Relaxed point defects in YTa3N6 (P21/m)

Each is one defect in a periodic cell, named by the atoms that it adds and removes. Nearby atoms may have rearranged, and its site needn't be the most stable one. Unless it was free, the lattice is the bulk crystal's, which may come from another functional.

One interstitial C atom (CN48Ta24Y8, charge +1, atomic moments summing to 0.7 μB), loosely relaxed in r2SCAN:
81
Lattice="-5.8451 0 -8.4467 8.5313 -6.3016 0.0018 -8.5313 -6.3016 -0.0018" pbc="T T T"
Ta -8.511 -8.569 -8.344
Ta -8.51 -5.569 -8.338
Ta -0.048 -5.454 -8.326
Ta -8.56 -2.38 -8.332
N -7.036 -7.091 -8.168
N -7.119 -10.258 -8.137
N 1.411 -7.101 -8.13
N -7.11 -3.922 -8.136
N -2.047 -8.694 -7.553
N -2.069 -5.491 -7.546
N -10.463 -8.257 -7.403
N -10.482 -5.866 -7.413
C -9.866 -7.058 -6.989
Y -5.785 -8.681 -6.786
Y -5.774 -5.503 -6.793
Y 2.675 -5.531 -6.815
Y -5.86 -2.352 -6.8
N -3.915 -10.295 -6.467
N -3.922 -7.103 -6.49
N -3.91 -3.86 -6.477
N -8.234 -8.793 -6.275
N -8.225 -5.338 -6.272
N -4.011 -0.779 -6.324
N 0.14 -8.642 -6.211
N 0.135 -5.518 -6.224
Ta -2.692 -8.646 -5.646
Ta -2.68 -5.483 -5.614
Ta -2.925 -11.781 -5.503
Ta -2.952 -2.337 -5.512
Ta -8.472 -7.047 -5.213
N -6.25 -10.241 -4.959
N -6.321 -7.062 -5.035
Ta 0.235 -7.042 -4.998
N -6.243 -3.885 -4.953
N 2.262 -7.053 -4.932
Ta -8.351 -3.913 -4.948
Ta 0.186 -3.87 -4.94
N -1.828 -7.082 -4.657
N -1.875 -10.234 -4.603
N -1.873 -3.922 -4.611
N -10.367 -7.08 -4.437
N -3.995 -8.633 -3.87
N -3.985 -5.544 -3.878
N 4.523 -5.498 -3.808
N -4.015 -2.367 -3.806
Ta -6.042 -8.754 -3.551
Ta -6.096 -5.631 -3.587
Ta 2.457 -5.6 -3.46
N -8.13 -5.493 -3.536
N 0.445 -5.546 -3.454
N 0.406 -2.424 -3.508
Ta 2.456 -8.774 -3.444
N 0.45 -8.675 -3.439
Ta -3.004 -7.061 -2.761
Ta -3.28 -10.168 -2.666
Ta 5.338 -7.068 -2.675
Ta -3.293 -3.976 -2.673
N -6.126 -7.107 -2.291
N -5.761 -4.009 -2.266
N 2.769 -3.917 -2.265
N 2.694 -7.1 -2.192
N -2.015 -11.793 -1.971
N -1.927 -8.678 -2.009
N -1.919 -5.505 -2.004
N -2.015 -2.398 -1.978
Y -8.649 -7.094 -1.833
Y -0.13 -10.268 -1.71
Y 0.058 -7.094 -1.676
Y -0.132 -3.929 -1.709
N -3.879 -7.093 -1.022
N 4.778 -7.088 -0.754
N -3.817 -10.149 -0.719
N -3.81 -4.031 -0.728
N 1.392 -8.732 -0.407
N -7.166 -5.494 -0.364
N 1.385 -5.457 -0.407
N 1.366 -2.382 -0.357
Ta -5.924 -7.106 -0.282
Ta 2.675 -10.213 -0.093
Ta 2.663 -4.007 -0.082
Ta 2.837 -7.113 -0.02

One interstitial P atom (N48PTa24Y8, charge -1), loosely relaxed in r2SCAN:
81
Lattice="-5.8451 0 -8.4467 8.5313 -6.3016 0.0018 -8.5313 -6.3016 -0.0018" pbc="T T T"
Ta -8.461 -8.612 -8.429
Ta -8.473 -5.551 -8.436
Ta -0.03 -5.484 -8.326
Ta -8.564 -2.393 -8.33
N -7.008 -7.091 -8.219
N -7.119 -10.235 -8.142
N 1.387 -7.084 -8.126
N -7.118 -3.942 -8.141
N -2.046 -8.72 -7.534
N -10.557 -8.447 -7.513
N -10.556 -5.711 -7.517
N -2.049 -5.466 -7.53
P -9.752 -7.082 -6.978
Y -5.801 -8.674 -6.789
Y -5.808 -5.511 -6.797
Y 2.674 -5.526 -6.792
Y -5.863 -2.363 -6.787
N -3.944 -7.084 -6.467
N -3.953 -10.285 -6.433
N -3.955 -3.882 -6.433
N -8.238 -8.725 -6.299
N 0.21 -8.654 -6.251
N -8.231 -5.439 -6.299
N -3.991 -0.778 -6.308
N 0.201 -5.507 -6.245
Ta -2.738 -8.66 -5.649
Ta -2.751 -5.491 -5.65
Ta -2.944 -11.792 -5.5
Ta -2.95 -2.354 -5.492
N -6.294 -7.069 -4.972
Ta 0.239 -7.064 -4.994
Ta -8.341 -3.963 -4.993
Ta 0.203 -3.862 -4.989
N -6.255 -10.221 -4.943
Ta -8.48 -7.061 -4.925
N 2.276 -7.061 -4.918
N -6.247 -3.929 -4.928
N -1.83 -7.083 -4.698
N -1.855 -10.235 -4.638
N -1.854 -3.929 -4.638
N -10.417 -7.084 -4.273
N -3.989 -8.64 -3.836
N -3.987 -5.52 -3.818
N 4.51 -5.454 -3.788
N -4.018 -2.41 -3.775
Ta -6.057 -5.601 -3.573
Ta 2.434 -8.771 -3.451
Ta -6.037 -8.727 -3.542
N 0.437 -8.658 -3.505
Ta 2.442 -5.577 -3.46
N -8.147 -5.489 -3.537
N 0.444 -5.534 -3.497
N 0.395 -2.389 -3.531
Ta -2.977 -7.076 -2.778
Ta -3.136 -10.196 -2.677
Ta 5.317 -7.074 -2.708
Ta -3.081 -3.957 -2.693
N -6.195 -7.102 -2.263
N 2.644 -7.099 -2.179
N -6.051 -3.988 -2.19
N 2.554 -3.902 -2.206
N -1.966 -11.785 -1.966
N -1.849 -8.674 -2.039
N -1.829 -5.507 -2.037
N -1.942 -2.386 -1.96
Y -8.687 -7.075 -1.751
Y -0.027 -10.248 -1.699
Y 0.081 -7.085 -1.68
Y -0.013 -3.915 -1.687
N -3.895 -7.093 -1.083
N -3.827 -3.983 -0.856
N -3.813 -10.188 -0.818
N 4.771 -7.087 -0.753
N 1.392 -5.473 -0.361
N 1.389 -8.685 -0.349
Ta -5.986 -7.099 -0.301
N -7.228 -5.517 -0.321
N 1.303 -2.366 -0.321
Ta 2.692 -10.229 -0.107
Ta 2.703 -3.973 -0.081
Ta 2.807 -7.108 -0.031

One interstitial P atom (N48PTa24Y8, charge +1), loosely relaxed in r2SCAN:
81
Lattice="-5.8451 0 -8.4467 8.5313 -6.3016 0.0018 -8.5313 -6.3016 -0.0018" pbc="T T T"
Ta -0.072 -5.459 -8.352
Ta -8.599 -2.399 -8.35
N -7.013 -7.089 -8.136
N -7.172 -10.182 -8.019
N 1.362 -7.097 -7.975
N -7.168 -4.01 -8.012
N -10.617 -8.449 -7.703
N -10.624 -5.731 -7.705
N -2.061 -8.696 -7.612
N -2.064 -5.486 -7.618
P -9.731 -7.087 -6.995
Y -5.738 -11.807 -6.761
Y -5.72 -8.653 -6.819
Y -5.72 -5.525 -6.807
Y -5.748 -2.372 -6.756
N -3.833 -10.282 -6.473
N -3.869 -7.077 -6.499
N -3.835 -3.887 -6.468
N -3.957 -0.784 -6.321
N -0.04 -8.71 -6.177
N -0.058 -5.454 -6.179
N -8.729 -8.503 -6.124
N -8.729 -5.658 -6.114
Ta -2.612 -8.709 -5.673
Ta -2.61 -5.478 -5.683
Ta -11.169 -5.626 -5.591
Ta -2.647 -2.254 -5.603
Ta 0.213 -7.06 -5.056
N -6.313 -10.166 -5.008
N -6.3 -7.049 -5.011
N -6.298 -3.955 -4.982
Ta 0.143 -3.875 -4.954
N 2.238 -7.066 -4.942
Ta -8.387 -3.942 -4.93
N -1.808 -7.087 -4.657
Ta -8.304 -7.063 -4.639
N -1.874 -10.234 -4.493
N -1.873 -3.927 -4.5
N -1.878 -0.782 -4.23
N -3.97 -8.637 -3.916
N -3.962 -5.547 -3.892
N 4.526 -5.508 -3.862
N -4.003 -2.366 -3.853
Ta -5.959 -8.734 -3.548
N 0.449 -8.706 -3.493
Ta 2.477 -8.729 -3.478
Ta 2.472 -5.571 -3.471
Ta -5.958 -5.538 -3.53
N 0.453 -5.482 -3.503
N -8.107 -5.472 -3.425
N 0.427 -2.401 -3.44
Ta -3.269 -10.23 -2.758
Ta -2.933 -7.066 -2.799
Ta -3.247 -3.902 -2.76
Ta 5.288 -7.063 -2.726
N -6.171 -7.097 -2.323
N -5.756 -3.967 -2.277
N 2.802 -3.92 -2.292
N 2.659 -7.099 -2.233
N -1.874 -8.662 -2.01
N -1.853 -5.536 -2
N -1.996 -11.791 -1.921
N -1.984 -2.405 -1.917
Y 0.075 -7.089 -1.677
Y -0.095 -3.928 -1.656
Y -0.091 -10.238 -1.643
Y -0.21 -0.777 -1.606
N -3.925 -7.107 -1.166
N -3.781 -10.196 -0.797
N 4.768 -7.095 -0.764
N -3.778 -3.99 -0.801
N 1.367 -8.712 -0.404
Ta -5.974 -7.103 -0.367
N -7.271 -5.487 -0.381
N 1.371 -5.453 -0.412
N 1.256 -2.389 -0.379
Ta -2.649 -8.597 -0.051
Ta 2.74 -10.261 -0.038
Ta 2.797 -7.107 -0.048
Ta -2.64 -5.564 -0.044
Ta 2.724 -3.945 -0.046

One interstitial P atom (N48PTa24Y8, charge +3), loosely relaxed in r2SCAN:
81
Lattice="-5.8451 0 -8.4467 8.5313 -6.3016 0.0018 -8.5313 -6.3016 -0.0018" pbc="T T T"
Ta -8.604 -8.652 -8.365
Ta -8.594 -5.515 -8.363
Ta -0.065 -5.496 -8.344
Ta -8.594 -2.35 -8.334
N -7.186 -10.244 -8.088
N -7.216 -7.08 -8.063
N 1.351 -7.096 -8.11
N -7.186 -3.953 -8.083
N -10.599 -8.621 -7.657
N -10.599 -5.558 -7.662
N -2.033 -8.642 -7.585
N -2.044 -5.533 -7.602
Y -5.861 -11.757 -6.86
Y -5.828 -8.669 -6.807
Y -5.799 -5.536 -6.793
Y -5.861 -2.432 -6.849
N -3.877 -10.255 -6.435
N -3.94 -7.086 -6.417
N -3.873 -3.922 -6.435
N -3.927 -0.791 -6.285
N -8.553 -8.685 -6.239
N 0.164 -8.627 -6.214
N -8.601 -5.474 -6.212
N 0.124 -5.537 -6.223
Ta -2.784 -8.669 -5.752
Ta -2.729 -5.535 -5.748
Ta -10.989 -5.445 -5.735
Ta -2.492 -2.466 -5.747
N -6.261 -7.086 -4.985
N 2.364 -7.091 -4.991
Ta 0.108 -7.044 -4.954
Ta -8.319 -3.901 -4.98
Ta 0.207 -3.886 -4.954
N -6.27 -10.248 -4.924
Ta -8.361 -7.063 -4.929
N -6.277 -3.921 -4.916
P 3.967 -7.09 -4.805
N -1.85 -10.217 -4.587
N -10.357 -7.099 -4.638
N -1.846 -7.093 -4.582
N -1.839 -3.966 -4.581
N 4.452 -5.76 -3.973
N -4.075 -2.121 -3.969
N -3.985 -8.691 -3.797
N -3.986 -5.481 -3.81
Ta -6.038 -8.641 -3.56
N 0.424 -8.675 -3.475
Ta -6.052 -5.579 -3.544
N -8.099 -5.541 -3.508
N 0.422 -5.537 -3.485
N 0.423 -2.358 -3.522
Ta 2.381 -8.804 -3.299
Ta 2.383 -5.385 -3.311
Ta -3.181 -7.069 -2.842
Ta -2.961 -10.109 -2.726
Ta -2.974 -4.049 -2.728
Ta -2.87 -0.79 -2.62
N -5.983 -7.099 -2.216
N 2.468 -7.088 -2.221
N -6.047 -4.025 -2.155
N 2.459 -3.863 -2.153
N -1.872 -11.803 -2.027
N -1.868 -8.698 -1.998
N -1.876 -5.488 -2.012
N -1.857 -2.373 -2.02
Y 0.016 -10.268 -1.624
Y -8.473 -7.089 -1.64
Y -0.061 -7.077 -1.648
Y 0.002 -3.9 -1.624
N -3.761 -7.088 -0.934
N 4.708 -7.097 -0.91
N 4.713 -3.959 -0.913
N -3.804 -3.914 -0.906
N 1.315 -8.662 -0.336
N -7.223 -5.546 -0.311
N 1.31 -5.511 -0.333
N 1.308 -2.329 -0.311
Ta -5.805 -7.087 -0.226
Ta 2.705 -7.09 -0.157
Ta 2.763 -10.244 -0.079
Ta 2.742 -3.938 -0.087

One interstitial P atom (N48PTa24Y8, atomic moments summing to 0.8 μB), loosely relaxed in r2SCAN:
81
Lattice="-5.8451 0 -8.4467 8.5313 -6.3016 0.0018 -8.5313 -6.3016 -0.0018" pbc="T T T"
Ta -8.466 -8.592 -8.428
Ta -8.471 -5.565 -8.432
Ta -0.044 -5.474 -8.332
Ta -8.57 -2.385 -8.333
N -6.996 -7.091 -8.217
N -7.12 -10.236 -8.141
N 1.39 -7.091 -8.114
N -7.118 -3.946 -8.138
N -2.049 -8.719 -7.546
N -10.555 -8.436 -7.517
N -10.555 -5.715 -7.521
N -2.055 -5.464 -7.542
P -9.752 -7.078 -6.977
Y -5.794 -8.668 -6.793
Y -5.797 -5.513 -6.798
Y 2.663 -5.517 -6.799
Y -5.871 -2.365 -6.79
N -3.931 -7.081 -6.465
N -3.949 -10.284 -6.431
N -3.952 -3.879 -6.434
N -8.237 -8.725 -6.299
N -8.23 -5.429 -6.293
N -3.991 -0.777 -6.307
N 0.183 -8.657 -6.239
N 0.176 -5.504 -6.24
Ta -2.714 -8.661 -5.645
Ta -2.716 -5.502 -5.646
Ta -2.949 -11.786 -5.504
Ta -2.955 -2.371 -5.502
N -6.295 -7.063 -4.986
Ta 0.243 -7.062 -5.001
Ta -8.345 -3.968 -4.992
Ta 0.195 -3.858 -4.995
N -6.255 -10.219 -4.948
Ta -8.487 -7.068 -4.933
N 2.273 -7.052 -4.928
N -6.247 -3.917 -4.933
N -1.827 -7.083 -4.692
N -1.859 -10.239 -4.623
N -1.857 -3.922 -4.628
N -10.406 -7.081 -4.272
N -3.985 -8.637 -3.844
N -3.981 -5.528 -3.829
N 4.511 -5.462 -3.788
N -4.021 -2.401 -3.78
Ta -6.062 -5.613 -3.576
Ta -6.036 -8.738 -3.544
N 0.441 -8.653 -3.487
Ta 2.443 -5.579 -3.452
N -8.143 -5.494 -3.522
N 0.444 -5.536 -3.487
N 0.397 -2.389 -3.522
Ta 2.433 -8.781 -3.438
Ta -2.984 -7.07 -2.782
Ta -3.155 -10.186 -2.678
Ta 5.311 -7.072 -2.702
Ta -3.123 -3.955 -2.69
N -6.184 -7.103 -2.273
N 2.666 -7.1 -2.186
N -6.004 -3.995 -2.196
N 2.58 -3.902 -2.211
N -1.978 -11.781 -1.963
N -1.858 -8.678 -2.04
N -1.845 -5.5 -2.039
N -1.959 -2.396 -1.962
Y -0.168 -0.777 -1.751
Y -0.032 -10.252 -1.702
Y 0.078 -7.085 -1.686
Y -0.024 -3.911 -1.695
N -3.896 -7.096 -1.08
N -3.809 -10.182 -0.802
N -3.815 -3.995 -0.826
N 4.773 -7.09 -0.746
N 1.396 -8.694 -0.357
N 1.394 -5.468 -0.368
Ta -5.982 -7.1 -0.308
N -7.225 -5.513 -0.329
N 1.307 -2.365 -0.327
Ta 2.704 -10.237 -0.097
Ta 2.702 -3.974 -0.078
Ta 2.81 -7.111 -0.03

One interstitial P atom (N48PTa24Y8, charge +2, atomic moments summing to 0.7 μB), loosely relaxed in r2SCAN:
81
Lattice="-5.8451 0 -8.4467 8.5313 -6.3016 0.0018 -8.5313 -6.3016 -0.0018" pbc="T T T"
Ta -0.08 -5.455 -8.354
Ta -8.605 -2.397 -8.35
N -7.003 -7.093 -8.139
N -7.171 -10.182 -8.024
N 1.354 -7.098 -7.976
N -7.165 -4.011 -8.015
N -10.597 -8.418 -7.665
N -10.599 -5.76 -7.669
N -2.061 -8.693 -7.607
N -2.067 -5.485 -7.615
P -9.659 -7.086 -6.983
Y -5.754 -11.805 -6.768
Y -5.712 -8.647 -6.819
Y -5.715 -5.531 -6.804
Y -5.763 -2.37 -6.761
N -3.835 -10.284 -6.465
N -3.865 -7.076 -6.497
N -3.84 -3.884 -6.462
N -3.942 -0.782 -6.307
N -0.036 -8.719 -6.182
N -0.056 -5.446 -6.187
N -8.753 -8.466 -6.125
N -8.749 -5.702 -6.121
Ta -2.613 -8.704 -5.669
Ta -2.613 -5.489 -5.68
Ta -11.2 -5.606 -5.58
Ta -2.678 -2.285 -5.593
Ta 0.216 -7.059 -5.075
N -6.319 -10.155 -5.015
N 2.244 -7.065 -4.952
N -6.305 -7.049 -5.007
N -6.303 -3.962 -4.987
Ta -8.385 -3.938 -4.923
Ta 0.145 -3.88 -4.947
N -1.803 -7.087 -4.658
Ta -8.301 -7.064 -4.607
N -1.877 -10.235 -4.493
N -1.876 -3.927 -4.498
N -10.417 -7.082 -4.267
N -3.969 -8.636 -3.915
N -3.964 -5.548 -3.893
N 4.522 -5.506 -3.865
N -4.007 -2.371 -3.859
Ta -5.956 -8.732 -3.549
N 0.446 -8.712 -3.508
Ta 2.48 -8.728 -3.481
Ta 2.476 -5.57 -3.472
Ta -5.957 -5.537 -3.53
N 0.45 -5.474 -3.521
N -8.114 -5.467 -3.42
N 0.42 -2.404 -3.435
Ta -3.269 -10.23 -2.756
Ta -2.942 -7.071 -2.802
Ta -3.249 -3.908 -2.758
Ta 5.292 -7.069 -2.724
N -6.18 -7.097 -2.319
N -5.756 -3.965 -2.281
N 2.797 -3.921 -2.296
N 2.655 -7.1 -2.238
N -1.872 -8.663 -2.014
N -1.852 -5.533 -2.005
N -2 -11.797 -1.926
N -1.988 -2.398 -1.923
Y 0.076 -7.086 -1.688
Y -0.095 -3.927 -1.661
Y -0.091 -10.238 -1.648
Y -0.21 -0.774 -1.589
N -3.927 -7.109 -1.17
N -3.787 -10.191 -0.796
N 4.763 -7.094 -0.768
N -3.785 -3.991 -0.799
N 1.379 -8.72 -0.405
Ta -5.962 -7.102 -0.366
N -7.252 -5.483 -0.368
N 1.379 -5.448 -0.414
N 1.273 -2.389 -0.367
Ta -2.636 -8.605 -0.065
Ta -2.624 -5.549 -0.064
Ta 2.732 -10.255 -0.037
Ta 2.8 -7.108 -0.047
Ta 2.715 -3.951 -0.048

One interstitial Ni atom (N48NiTa24Y8, charge +2), loosely relaxed in r2SCAN:
81
Lattice="-5.8451 0 -8.4467 8.5313 -6.3016 0.0018 -8.5313 -6.3016 -0.0018" pbc="T T T"
Ta -8.518 -8.643 -8.408
Ta -8.508 -5.489 -8.399
Ta -0.093 -5.478 -8.387
Ta -8.62 -2.343 -8.385
N -7.079 -7.099 -8.169
N -7.168 -10.254 -8.098
N 1.336 -7.1 -8.066
N -7.163 -3.933 -8.1
N -2.069 -8.664 -7.6
N -2.068 -5.507 -7.607
N -10.531 -8.547 -7.483
N -10.523 -5.603 -7.49
Y -5.783 -8.642 -6.795
Y -5.794 -5.528 -6.774
Y 2.648 -5.498 -6.806
Y -5.864 -2.373 -6.81
Ni -9.587 -7.072 -6.673
N -3.915 -7.069 -6.479
N -3.958 -3.924 -6.459
N -3.948 -10.234 -6.445
N -4.027 -0.766 -6.412
N 0.018 -8.672 -6.22
N -8.383 -8.543 -6.249
N -8.365 -5.618 -6.234
N 0.038 -5.484 -6.23
Ta -2.654 -8.691 -5.675
Ta -2.682 -5.54 -5.695
Ta -2.95 -11.834 -5.605
Ta -2.907 -2.405 -5.581
N -6.306 -10.181 -4.981
N 2.228 -7.06 -4.954
Ta 0.189 -7.04 -4.997
Ta -8.357 -3.906 -5.006
N -6.304 -3.918 -4.968
Ta 0.186 -3.877 -5.038
N -6.22 -7.05 -4.917
Ta -8.231 -7.048 -4.675
N -1.865 -10.271 -4.616
N -10.386 -7.086 -4.609
N -1.854 -7.084 -4.629
N -1.861 -3.894 -4.637
N -3.966 -8.667 -3.872
N -3.969 -5.507 -3.866
N 4.512 -5.527 -3.8
N -4.018 -2.353 -3.815
Ta -5.988 -8.762 -3.497
N 0.402 -8.707 -3.518
Ta 2.45 -8.744 -3.493
Ta 2.441 -5.615 -3.455
N 0.406 -5.499 -3.528
N 0.441 -2.361 -3.458
Ta -5.978 -5.578 -3.436
N -8.082 -5.522 -3.421
Ta -3.118 -7.057 -2.777
Ta 5.497 -7.052 -2.769
Ta -3.159 -10.194 -2.75
Ta -3.167 -3.921 -2.731
N -5.918 -7.111 -2.216
N 2.479 -7.112 -2.207
N 2.627 -3.955 -2.242
N -5.895 -3.935 -2.232
N -1.92 -11.82 -1.988
N -1.907 -8.688 -2.029
N -1.908 -5.503 -2.031
N -1.923 -2.377 -1.997
Y -0.049 -10.238 -1.674
Y -0.02 -7.086 -1.695
Y -0.058 -3.94 -1.695
Y -0.032 -0.778 -1.554
N -3.787 -7.095 -0.938
N 4.717 -7.094 -0.899
N -3.813 -10.212 -0.846
N -3.806 -3.967 -0.839
N 1.34 -8.72 -0.357
N 1.338 -5.453 -0.369
N 1.341 -2.35 -0.352
N -7.189 -5.511 -0.348
Ta 2.707 -10.252 -0.057
Ta -5.784 -7.111 -0.133
Ta 2.752 -7.119 -0.089
Ta 2.685 -3.977 -0.077

One interstitial Ni atom (N48NiTa24Y8, charge +4, atomic moments summing to 1.6 μB), loosely relaxed in r2SCAN:
81
Lattice="-5.8451 0 -8.4467 8.5313 -6.3016 0.0018 -8.5313 -6.3016 -0.0018" pbc="T T T"
Ta -8.538 -8.736 -8.422
Ta -0.111 -5.514 -8.38
Ta -8.527 -5.425 -8.421
Ta -8.644 -2.336 -8.379
N -7.173 -10.275 -8.085
N -7.074 -7.086 -8.116
N -7.172 -3.906 -8.087
N 1.308 -7.097 -8.045
N -2.091 -8.649 -7.623
N -2.084 -5.518 -7.623
N -10.523 -8.578 -7.473
N -10.514 -5.582 -7.472
Y -5.755 -8.644 -6.767
Y -5.767 -5.525 -6.759
Y 2.653 -5.505 -6.8
Y -5.867 -2.365 -6.813
Ni -9.568 -7.082 -6.684
N -3.946 -10.224 -6.462
N -3.89 -7.069 -6.475
N -3.955 -3.933 -6.47
N -4.032 -0.774 -6.43
N -8.356 -8.533 -6.269
N -8.34 -5.647 -6.26
N -0.058 -8.675 -6.207
N -0.028 -5.477 -6.216
Ta -2.619 -8.681 -5.668
Ta -2.643 -5.537 -5.679
Ta -2.963 -11.821 -5.612
Ta -2.927 -2.407 -5.597
N -6.308 -10.191 -4.98
N 2.204 -7.071 -4.956
Ta 0.164 -7.029 -5
Ta -8.366 -3.892 -4.981
N -6.307 -3.922 -4.97
Ta 0.183 -3.868 -5.023
N -6.207 -7.051 -4.92
N -10.357 -7.076 -4.696
Ta -8.197 -7.051 -4.667
N -1.868 -10.291 -4.593
N -1.868 -7.084 -4.564
N -1.864 -3.877 -4.607
N -3.957 -8.684 -3.914
N -3.956 -5.496 -3.911
N 4.505 -5.551 -3.817
N -4.025 -2.329 -3.831
Ta -5.963 -8.755 -3.483
N 0.39 -8.732 -3.517
Ta 2.452 -8.709 -3.49
Ta 2.436 -5.599 -3.459
N 0.394 -5.49 -3.527
N -8.054 -5.542 -3.408
Ta -5.944 -5.529 -3.443
N 0.466 -2.353 -3.439
Ta -3.205 -10.232 -2.772
Ta -3.213 -7.077 -2.751
Ta -3.212 -3.915 -2.762
Ta 5.5 -7.072 -2.748
N -5.686 -7.103 -2.254
N 2.721 -3.968 -2.254
N 2.453 -7.107 -2.214
N -5.805 -3.918 -2.244
N -1.927 -11.83 -1.993
N -1.947 -8.677 -2.004
N -1.948 -5.515 -2.002
N -1.938 -2.362 -2
Y -0.075 -10.239 -1.67
Y -0.041 -7.104 -1.733
Y -0.088 -3.941 -1.697
Y -0.045 -0.788 -1.537
N 4.695 -7.087 -0.916
N -3.762 -7.092 -0.822
N -3.804 -3.947 -0.831
N 4.727 -3.93 -0.831
N 1.313 -8.724 -0.385
N -7.173 -5.525 -0.387
N 1.313 -5.44 -0.391
N 1.362 -2.336 -0.391
Ta 2.702 -10.25 -0.054
Ta -5.769 -7.105 -0.114
Ta 2.732 -7.105 -0.092
Ta 2.687 -3.977 -0.072

One interstitial Ni atom (N48NiTa24Y8), loosely relaxed in r2SCAN:
81
Lattice="-5.8451 0 -8.4467 8.5313 -6.3016 0.0018 -8.5313 -6.3016 -0.0018" pbc="T T T"
Ta -8.574 -8.648 -8.403
Ta -8.576 -5.479 -8.408
Ta -0.071 -5.49 -8.373
Ta -8.611 -2.331 -8.381
N -7.185 -10.25 -8.027
N -7.17 -7.094 -8.02
N 1.328 -7.094 -8.038
N -7.178 -3.94 -8.03
N -10.575 -8.679 -7.672
N -2.081 -8.655 -7.663
N -10.576 -5.495 -7.681
N -2.077 -5.524 -7.66
Y -5.781 -11.784 -6.827
Y -5.755 -8.653 -6.782
Y -5.757 -5.505 -6.786
Y -5.792 -2.367 -6.835
N -3.835 -0.754 -6.51
N -3.846 -10.245 -6.438
N -3.863 -7.077 -6.439
N -3.85 -3.91 -6.436
N -8.61 -8.653 -6.2
N -0.109 -8.649 -6.193
N -8.624 -5.488 -6.198
N -0.117 -5.493 -6.188
Ta -2.613 -8.672 -5.719
Ta -11.094 -5.492 -5.749
Ta -2.612 -5.537 -5.717
Ta -2.58 -2.41 -5.739
N 2.175 -7.024 -5.055
N -6.276 -10.21 -4.977
N -6.268 -7.052 -4.983
Ta -8.341 -7.024 -4.988
Ta 0.163 -7.021 -4.953
Ta -8.353 -3.876 -4.977
N -6.282 -3.885 -4.971
Ta 0.189 -3.869 -4.977
Ni 4.029 -7.144 -4.697
N -10.344 -7.085 -4.571
N -1.833 -10.226 -4.546
N -1.866 -7.083 -4.542
N -1.825 -3.937 -4.548
N -3.971 -8.678 -3.854
N -3.969 -5.503 -3.849
N 4.563 -5.488 -3.781
N -3.972 -2.413 -3.752
Ta -6.045 -8.758 -3.498
Ta 2.443 -8.773 -3.452
N 0.411 -8.692 -3.487
Ta -6.036 -5.604 -3.497
N -8.084 -5.544 -3.502
N 0.414 -5.529 -3.478
N 0.448 -2.374 -3.499
Ta 2.442 -5.585 -3.427
Ta -3.107 -10.246 -2.813
Ta -3.147 -7.084 -2.777
Ta -3.083 -3.92 -2.812
Ta -2.936 -0.779 -2.726
N -5.903 -7.106 -2.24
N 2.416 -7.106 -2.191
N -6.025 -3.979 -2.219
N 2.539 -3.94 -2.221
N -1.837 -11.829 -1.957
N -1.909 -8.666 -1.971
N -1.902 -5.532 -1.969
N -1.832 -2.354 -1.955
Y -0.046 -10.239 -1.657
Y -0.043 -3.929 -1.655
Y -8.506 -7.086 -1.645
Y -0.067 -7.092 -1.648
N -3.78 -10.261 -0.903
N -3.775 -7.091 -0.869
N 4.714 -7.091 -0.922
N -3.778 -3.921 -0.908
N -7.233 -5.516 -0.354
N 1.307 -2.349 -0.354
N 1.283 -8.677 -0.322
N 1.284 -5.483 -0.326
Ta 2.735 -10.254 -0.12
Ta -5.767 -7.111 -0.103
Ta 2.711 -7.109 -0.122
Ta 2.741 -3.967 -0.108

One interstitial Ni atom (N48NiTa24Y8, charge +1, atomic moments summing to 1 μB), loosely relaxed in r2SCAN:
81
Lattice="-5.8451 0 -8.4467 8.5313 -6.3016 0.0018 -8.5313 -6.3016 -0.0018" pbc="T T T"
Ta -8.573 -8.647 -8.415
Ta -8.576 -5.481 -8.421
Ta -8.598 -2.343 -8.353
Ta -0.062 -5.483 -8.35
N -7.186 -10.242 -8.031
N -7.19 -7.094 -8.028
N 1.34 -7.096 -8.031
N -7.18 -3.947 -8.031
N -10.573 -8.681 -7.712
N -10.577 -5.495 -7.714
N -2.067 -8.659 -7.636
N -2.066 -5.52 -7.636
Y -5.775 -11.788 -6.815
Y -5.765 -8.651 -6.788
Y -5.763 -5.51 -6.79
Y -5.78 -2.369 -6.822
N -3.853 -0.762 -6.576
N -3.847 -10.241 -6.445
N -3.873 -7.078 -6.433
N -3.849 -3.916 -6.448
N -8.652 -8.656 -6.191
N -0.049 -8.645 -6.192
N -8.664 -5.495 -6.186
N -0.055 -5.505 -6.187
Ta -11.07 -5.453 -5.797
Ta -2.542 -2.444 -5.799
Ta -2.628 -8.66 -5.712
Ta -2.625 -5.548 -5.712
N -6.283 -10.192 -4.974
N -6.311 -7.055 -5
N 2.267 -7.037 -5.001
Ta -8.344 -3.882 -4.985
N -6.282 -3.903 -4.963
Ta 0.187 -3.876 -4.982
Ta -8.384 -7.029 -4.938
Ta 0.196 -7.031 -4.946
Ni -4.337 -0.801 -4.746
N -1.84 -10.217 -4.555
N -10.458 -7.091 -4.625
N -1.835 -7.083 -4.56
N -1.838 -3.944 -4.555
N -3.98 -8.665 -3.844
N -3.98 -5.514 -3.844
N 4.532 -5.475 -3.737
N -4.009 -2.407 -3.727
Ta -6.053 -8.737 -3.512
N 0.415 -8.683 -3.486
N -8.109 -5.551 -3.498
Ta -6.044 -5.615 -3.511
N 0.421 -5.535 -3.481
N 0.425 -2.366 -3.499
Ta 2.439 -8.795 -3.417
Ta 2.441 -5.561 -3.382
Ta -3.128 -10.234 -2.826
Ta -3.115 -7.081 -2.774
Ta -3.119 -3.925 -2.826
Ta 5.599 -7.079 -2.624
N -5.954 -7.1 -2.241
N 2.468 -7.112 -2.199
N -6.022 -3.999 -2.218
N 2.527 -3.92 -2.225
N -1.901 -8.66 -1.979
N -1.897 -5.532 -1.978
N -1.839 -2.344 -1.956
N -1.836 -11.84 -1.949
Y -0.054 -10.242 -1.653
Y -0.051 -3.931 -1.651
Y -8.493 -7.081 -1.622
Y -0.054 -7.087 -1.645
N -3.782 -7.091 -0.893
N 4.704 -7.093 -0.882
N 4.752 -3.975 -0.908
N -3.775 -3.909 -0.912
N -7.235 -5.497 -0.353
N 1.301 -2.366 -0.358
N 1.287 -8.667 -0.329
N 1.294 -5.498 -0.334
Ta 2.733 -10.245 -0.128
Ta -5.781 -7.111 -0.131
Ta 2.71 -7.114 -0.107
Ta 2.737 -3.974 -0.12
